Relaxed structures from a DFT study of the reaction AsH2* + H* → AsH* + H2(g) (elimination from an adsorbed fragment; the group's H leaves with the other site's H) at a threefold atom at the trench's edge and the dimer atom that it bears (Ga-AsH2 and As-H) on otherwise clean GaAs(001)-β2(2×4)

They can include metastable forms and reference structures, such as a clean host or a free molecule. Learned potentials proposed many of the starting structures, and made any amorphous part.

A slab (As57Ga44H27), relaxed in r2SCAN+rVV10 with the first 56 atoms held:
128
Lattice="15.9741 0 0 0 15.9741 0 0 0 27.5" pbc="T T F"
H 0.833 0 6
H 3.16 0 6
H 7.154 0 6
H 8.82 0 6
H 11.147 0 6
H 15.141 0 6
H 3.16 3.994 6
H 4.827 3.994 6
H 7.154 3.994 6
H 11.147 3.994 6
H 12.814 3.994 6
H 15.141 3.994 6
H 0.833 7.987 6
H 3.16 7.987 6
H 7.154 7.987 6
H 8.82 7.987 6
H 11.147 7.987 6
H 15.141 7.987 6
H 3.16 11.981 6
H 4.827 11.981 6
H 7.154 11.981 6
H 11.147 11.981 6
H 12.814 11.981 6
H 15.141 11.981 6
As 1.997 0 6.994
As 5.99 0 6.994
As 9.984 0 6.994
As 13.977 0 6.994
As 1.997 3.994 6.994
As 5.99 3.994 6.994
As 9.984 3.994 6.994
As 13.977 3.994 6.994
As 1.997 7.987 6.994
As 5.99 7.987 6.994
As 9.984 7.987 6.994
As 13.977 7.987 6.994
As 1.997 11.981 6.994
As 5.99 11.981 6.994
As 9.984 11.981 6.994
As 13.977 11.981 6.994
Ga 1.997 1.997 8.406
Ga 5.99 1.997 8.406
Ga 9.984 1.997 8.406
Ga 13.977 1.997 8.406
Ga 1.997 5.99 8.406
Ga 5.99 5.99 8.406
Ga 9.984 5.99 8.406
Ga 13.977 5.99 8.406
Ga 1.997 9.984 8.406
Ga 5.99 9.984 8.406
Ga 9.984 9.984 8.406
Ga 13.977 9.984 8.406
Ga 1.997 13.977 8.406
Ga 5.99 13.977 8.406
Ga 9.984 13.977 8.406
Ga 13.977 13.977 8.406
As 4.013 2.006 9.806
As 11.974 1.962 9.758
As 0.047 2.078 9.76
As 8.005 2.087 9.808
As 8.002 5.905 9.802
As 4.014 5.979 9.81
As 4.013 10 9.805
As 8.006 10.046 9.811
As 11.975 9.952 9.756
As 0.048 10.06 9.76
As 8.004 13.896 9.806
As 4.014 13.968 9.811
As 12.047 5.988 9.913
As 15.954 5.952 9.898
As 15.957 13.941 9.896
As 12.048 13.978 9.901
Ga 8.06 0.005 11.067
Ga 4.065 7.992 11.146
Ga 8.079 7.963 11.085
Ga 4.076 0.001 11.158
Ga 12.334 0.071 11.224
Ga 15.78 0.106 11.16
Ga 12.3 8.073 11.241
Ga 15.767 8.089 11.164
Ga 12.167 3.872 11.292
Ga 4.091 3.99 11.283
Ga 12.211 11.878 11.261
Ga 15.914 11.909 11.345
Ga 4.099 11.983 11.289
Ga 8.054 11.972 11.34
Ga 15.9 3.92 11.352
Ga 8.07 4.007 11.358
As 1.941 8.006 12.45
As 6.08 7.997 12.449
As 10.141 7.952 12.433
As 10.151 15.97 12.415
As 1.949 0.014 12.451
As 6.09 0.002 12.461
As 14.075 0.725 12.817
As 14.027 3.267 12.821
As 2.082 3.987 12.761
As 6.06 3.972 12.829
As 10.075 3.992 12.765
As 14.066 8.725 12.821
As 14.036 11.266 12.812
As 2.088 11.984 12.76
As 6.066 11.986 12.839
As 10.092 11.983 12.765
Ga 2.684 1.85 13.824
Ga 9.496 1.852 13.796
Ga 2.635 6.141 13.802
Ga 2.673 9.847 13.817
Ga 9.515 9.838 13.781
Ga 2.671 14.134 13.805
Ga 9.469 14.126 13.798
Ga 5.942 6.166 14.031
Ga 6.083 1.783 14.111
Ga 10.19 6.121 14.071
Ga 6.056 9.789 14.086
Ga 6.078 14.185 14.1
As 8.062 6.828 15.196
As 12.241 6.14 15.372
As 4.138 1.246 15.615
As 8.045 1.255 15.603
As 4.096 6.734 15.602
As 4.128 9.245 15.61
As 8.037 9.282 15.586
As 4.13 14.712 15.602
As 8.031 14.719 15.609
H 11.771 7.361 16.152
H 11.62 5.196 16.393
H 8.039 6.381 16.639

A slab (As57Ga44H25), relaxed in r2SCAN+rVV10 with the first 56 atoms held:
126
Lattice="15.9741 0 0 0 15.9741 0 0 0 27.5" pbc="T T F"
H 0.833 0 6
H 3.16 0 6
H 7.154 0 6
H 8.82 0 6
H 11.147 0 6
H 15.141 0 6
H 3.16 3.994 6
H 4.827 3.994 6
H 7.154 3.994 6
H 11.147 3.994 6
H 12.814 3.994 6
H 15.141 3.994 6
H 0.833 7.987 6
H 3.16 7.987 6
H 7.154 7.987 6
H 8.82 7.987 6
H 11.147 7.987 6
H 15.141 7.987 6
H 3.16 11.981 6
H 4.827 11.981 6
H 7.154 11.981 6
H 11.147 11.981 6
H 12.814 11.981 6
H 15.141 11.981 6
As 1.997 0 6.994
As 5.99 0 6.994
As 9.984 0 6.994
As 13.977 0 6.994
As 1.997 3.994 6.994
As 5.99 3.994 6.994
As 9.984 3.994 6.994
As 13.977 3.994 6.994
As 1.997 7.987 6.994
As 5.99 7.987 6.994
As 9.984 7.987 6.994
As 13.977 7.987 6.994
As 1.997 11.981 6.994
As 5.99 11.981 6.994
As 9.984 11.981 6.994
As 13.977 11.981 6.994
Ga 1.997 1.997 8.406
Ga 5.99 1.997 8.406
Ga 9.984 1.997 8.406
Ga 13.977 1.997 8.406
Ga 1.997 5.99 8.406
Ga 5.99 5.99 8.406
Ga 9.984 5.99 8.406
Ga 13.977 5.99 8.406
Ga 1.997 9.984 8.406
Ga 5.99 9.984 8.406
Ga 9.984 9.984 8.406
Ga 13.977 9.984 8.406
Ga 1.997 13.977 8.406
Ga 5.99 13.977 8.406
Ga 9.984 13.977 8.406
Ga 13.977 13.977 8.406
As 4.013 2.005 9.807
As 11.974 1.963 9.757
As 0.045 2.087 9.765
As 8.001 2.079 9.801
As 8.001 5.904 9.802
As 4.013 5.979 9.811
As 4.016 9.999 9.81
As 8.007 10.047 9.812
As 11.973 9.956 9.757
As 0.049 10.066 9.759
As 8.004 13.892 9.806
As 4.014 13.968 9.811
As 12.047 5.993 9.91
As 15.954 5.959 9.897
As 15.957 13.948 9.898
As 12.049 13.984 9.9
Ga 8.056 0.001 11.067
Ga 8.084 7.962 11.086
Ga 4.074 0.001 11.159
Ga 12.333 0.076 11.229
Ga 15.777 0.116 11.167
Ga 4.068 7.986 11.155
Ga 12.304 8.073 11.243
Ga 15.772 8.095 11.163
Ga 12.147 3.878 11.285
Ga 4.086 3.989 11.285
Ga 8.055 3.997 11.347
Ga 12.213 11.886 11.257
Ga 15.918 11.916 11.344
Ga 4.102 11.985 11.292
Ga 8.059 11.971 11.345
Ga 15.9 3.935 11.357
As 10.146 7.959 12.43
As 10.148 15.966 12.412
As 1.947 0.014 12.454
As 6.088 0 12.463
As 1.943 8.004 12.454
As 6.093 8.002 12.454
As 10.055 3.981 12.743
As 14.069 0.74 12.825
As 14.008 3.293 12.815
As 2.08 3.989 12.767
As 6.058 3.972 12.829
As 14.07 8.737 12.817
As 14.038 11.273 12.806
As 2.09 11.983 12.762
As 6.071 11.987 12.843
As 10.1 11.988 12.763
Ga 2.684 1.851 13.826
Ga 9.492 1.851 13.787
Ga 2.657 6.141 13.798
Ga 2.682 9.846 13.816
Ga 9.529 9.846 13.786
Ga 2.672 14.133 13.807
Ga 9.47 14.124 13.798
Ga 6.003 6.162 14.048
Ga 6.085 1.784 14.111
Ga 10.23 6.106 14.064
Ga 6.068 9.791 14.098
Ga 6.08 14.185 14.105
As 12.434 5.9 15.043
As 8.12 6.803 15.216
As 4.138 1.247 15.614
As 8.049 1.257 15.599
As 4.126 6.735 15.59
As 4.137 9.244 15.608
As 8.055 9.237 15.57
As 4.129 14.713 15.603
As 8.035 14.721 15.608
H 11.972 4.641 15.775

A slab (As57Ga44H25), relaxed in r2SCAN+rVV10 with the first 56 atoms held:
126
Lattice="15.9741 0 0 0 15.9741 0 0 0 27.5" pbc="T T F"
H 0.833 0 6
H 3.16 0 6
H 7.154 0 6
H 8.82 0 6
H 11.147 0 6
H 15.141 0 6
H 3.16 3.994 6
H 4.827 3.994 6
H 7.154 3.994 6
H 11.147 3.994 6
H 12.814 3.994 6
H 15.141 3.994 6
H 0.833 7.987 6
H 3.16 7.987 6
H 7.154 7.987 6
H 8.82 7.987 6
H 11.147 7.987 6
H 15.141 7.987 6
H 3.16 11.981 6
H 4.827 11.981 6
H 7.154 11.981 6
H 11.147 11.981 6
H 12.814 11.981 6
H 15.141 11.981 6
As 1.997 0 6.994
As 5.99 0 6.994
As 9.984 0 6.994
As 13.977 0 6.994
As 1.997 3.994 6.994
As 5.99 3.994 6.994
As 9.984 3.994 6.994
As 13.977 3.994 6.994
As 1.997 7.987 6.994
As 5.99 7.987 6.994
As 9.984 7.987 6.994
As 13.977 7.987 6.994
As 1.997 11.981 6.994
As 5.99 11.981 6.994
As 9.984 11.981 6.994
As 13.977 11.981 6.994
Ga 1.997 1.997 8.406
Ga 5.99 1.997 8.406
Ga 9.984 1.997 8.406
Ga 13.977 1.997 8.406
Ga 1.997 5.99 8.406
Ga 5.99 5.99 8.406
Ga 9.984 5.99 8.406
Ga 13.977 5.99 8.406
Ga 1.997 9.984 8.406
Ga 5.99 9.984 8.406
Ga 9.984 9.984 8.406
Ga 13.977 9.984 8.406
Ga 1.997 13.977 8.406
Ga 5.99 13.977 8.406
Ga 9.984 13.977 8.406
Ga 13.977 13.977 8.406
As 11.975 1.947 9.754
As 4.017 2.019 9.812
As 0.048 2.076 9.759
As 8.002 2.073 9.801
As 8.003 5.91 9.803
As 4.019 5.988 9.816
As 11.966 9.938 9.768
As 4.014 9.998 9.81
As 0.046 10.063 9.76
As 8.007 10.058 9.806
As 8.004 13.895 9.804
As 4.013 13.98 9.806
As 12.043 5.994 9.914
As 15.956 5.951 9.897
As 15.956 13.938 9.898
As 12.049 13.973 9.902
Ga 8.052 7.98 11.076
Ga 8.056 15.971 11.071
Ga 4.079 0.011 11.158
Ga 12.337 0.064 11.232
Ga 15.789 0.104 11.162
Ga 4.085 7.995 11.167
Ga 15.776 8.091 11.161
Ga 12.21 3.871 11.252
Ga 15.926 3.921 11.349
Ga 4.114 4.005 11.297
Ga 8.047 3.992 11.334
Ga 12.29 8.06 11.271
Ga 12.2 11.871 11.268
Ga 4.089 11.993 11.276
Ga 8.051 11.977 11.344
Ga 15.916 11.908 11.352
As 1.947 8.002 12.447
As 10.151 15.949 12.417
As 1.953 0.018 12.453
As 6.091 0.017 12.467
As 6.102 8.027 12.481
As 10.088 7.956 12.48
As 10.084 3.918 12.709
As 14.081 0.734 12.817
As 14.038 3.273 12.807
As 2.097 3.993 12.761
As 14.072 8.719 12.823
As 14.031 11.258 12.815
As 2.087 11.983 12.763
As 6.049 12.012 12.821
As 10.087 11.958 12.766
As 6.089 4.01 12.856
Ga 9.492 1.813 13.814
Ga 2.691 1.858 13.82
Ga 2.686 6.145 13.791
Ga 2.672 9.841 13.819
Ga 9.439 9.843 13.84
Ga 2.675 14.134 13.805
Ga 9.469 14.098 13.796
Ga 9.94 6.022 13.93
Ga 6.097 1.804 14.112
Ga 6.139 6.224 14.097
Ga 6.043 9.849 14.102
Ga 6.077 14.193 14.097
As 8.046 1.239 15.618
As 4.145 1.258 15.61
As 4.147 6.73 15.58
As 4.117 9.237 15.611
As 4.131 14.724 15.599
As 8.033 14.701 15.605
As 7.958 9.52 15.676
As 7.672 7.078 15.973
As 10.051 6.45 16.256
H 9.68 5.011 16.598

A slab (As57Ga44H25), relaxed in r2SCAN+rVV10 with the first 56 atoms held:
126
Lattice="15.9741 0 0 0 15.9741 0 0 0 27.5" pbc="T T F"
H 0.833 0 6
H 3.16 0 6
H 7.154 0 6
H 8.82 0 6
H 11.147 0 6
H 15.141 0 6
H 3.16 3.994 6
H 4.827 3.994 6
H 7.154 3.994 6
H 11.147 3.994 6
H 12.814 3.994 6
H 15.141 3.994 6
H 0.833 7.987 6
H 3.16 7.987 6
H 7.154 7.987 6
H 8.82 7.987 6
H 11.147 7.987 6
H 15.141 7.987 6
H 3.16 11.981 6
H 4.827 11.981 6
H 7.154 11.981 6
H 11.147 11.981 6
H 12.814 11.981 6
H 15.141 11.981 6
As 1.997 0 6.994
As 5.99 0 6.994
As 9.984 0 6.994
As 13.977 0 6.994
As 1.997 3.994 6.994
As 5.99 3.994 6.994
As 9.984 3.994 6.994
As 13.977 3.994 6.994
As 1.997 7.987 6.994
As 5.99 7.987 6.994
As 9.984 7.987 6.994
As 13.977 7.987 6.994
As 1.997 11.981 6.994
As 5.99 11.981 6.994
As 9.984 11.981 6.994
As 13.977 11.981 6.994
Ga 1.997 1.997 8.406
Ga 5.99 1.997 8.406
Ga 9.984 1.997 8.406
Ga 13.977 1.997 8.406
Ga 1.997 5.99 8.406
Ga 5.99 5.99 8.406
Ga 9.984 5.99 8.406
Ga 13.977 5.99 8.406
Ga 1.997 9.984 8.406
Ga 5.99 9.984 8.406
Ga 9.984 9.984 8.406
Ga 13.977 9.984 8.406
Ga 1.997 13.977 8.406
Ga 5.99 13.977 8.406
Ga 9.984 13.977 8.406
Ga 13.977 13.977 8.406
As 4.017 2.017 9.812
As 11.974 1.951 9.755
As 0.047 2.075 9.759
As 8.002 2.073 9.8
As 8.003 5.911 9.802
As 4.019 5.987 9.816
As 11.967 9.939 9.768
As 4.015 9.996 9.812
As 0.046 10.063 9.76
As 8.007 10.057 9.806
As 8.004 13.896 9.804
As 4.013 13.978 9.806
As 12.043 5.993 9.914
As 15.956 5.951 9.897
As 15.956 13.938 9.898
As 12.049 13.974 9.902
Ga 8.056 -0.002 11.071
Ga 8.055 7.979 11.078
Ga 4.078 0.009 11.158
Ga 12.336 0.066 11.231
Ga 15.788 0.104 11.162
Ga 4.09 7.992 11.17
Ga 15.779 8.09 11.161
Ga 12.201 3.873 11.259
Ga 15.922 3.92 11.349
Ga 4.112 4.004 11.295
Ga 8.047 3.992 11.332
Ga 12.296 8.06 11.267
Ga 12.202 11.873 11.266
Ga 4.089 11.992 11.275
Ga 8.052 11.978 11.343
Ga 15.917 11.908 11.352
As 1.949 8 12.447
As 10.151 15.956 12.416
As 1.952 0.016 12.453
As 6.09 0.015 12.466
As 6.107 8.024 12.485
As 10.096 7.965 12.479
As 10.074 3.934 12.715
As 14.08 0.735 12.817
As 14.035 3.273 12.808
As 2.095 3.992 12.76
As 14.075 8.72 12.822
As 14.032 11.258 12.814
As 2.089 11.981 12.764
As 6.049 12.012 12.82
As 10.089 11.966 12.762
As 6.087 4.004 12.851
Ga 9.49 1.823 13.811
Ga 2.69 1.856 13.82
Ga 2.69 6.142 13.789
Ga 2.675 9.839 13.82
Ga 9.443 9.853 13.832
Ga 2.675 14.132 13.804
Ga 9.47 14.105 13.795
Ga 9.944 6.045 13.943
Ga 6.096 1.802 14.111
Ga 6.145 6.212 14.094
Ga 6.047 9.85 14.103
Ga 6.078 14.192 14.096
As 8.045 1.241 15.615
As 4.144 1.258 15.61
As 4.155 6.725 15.576
As 4.122 9.232 15.611
As 4.131 14.724 15.599
As 8.032 14.704 15.605
As 7.967 9.51 15.665
As 7.688 7.067 15.968
H 10.59 7.615 16.218
As 10.012 6.21 16.308
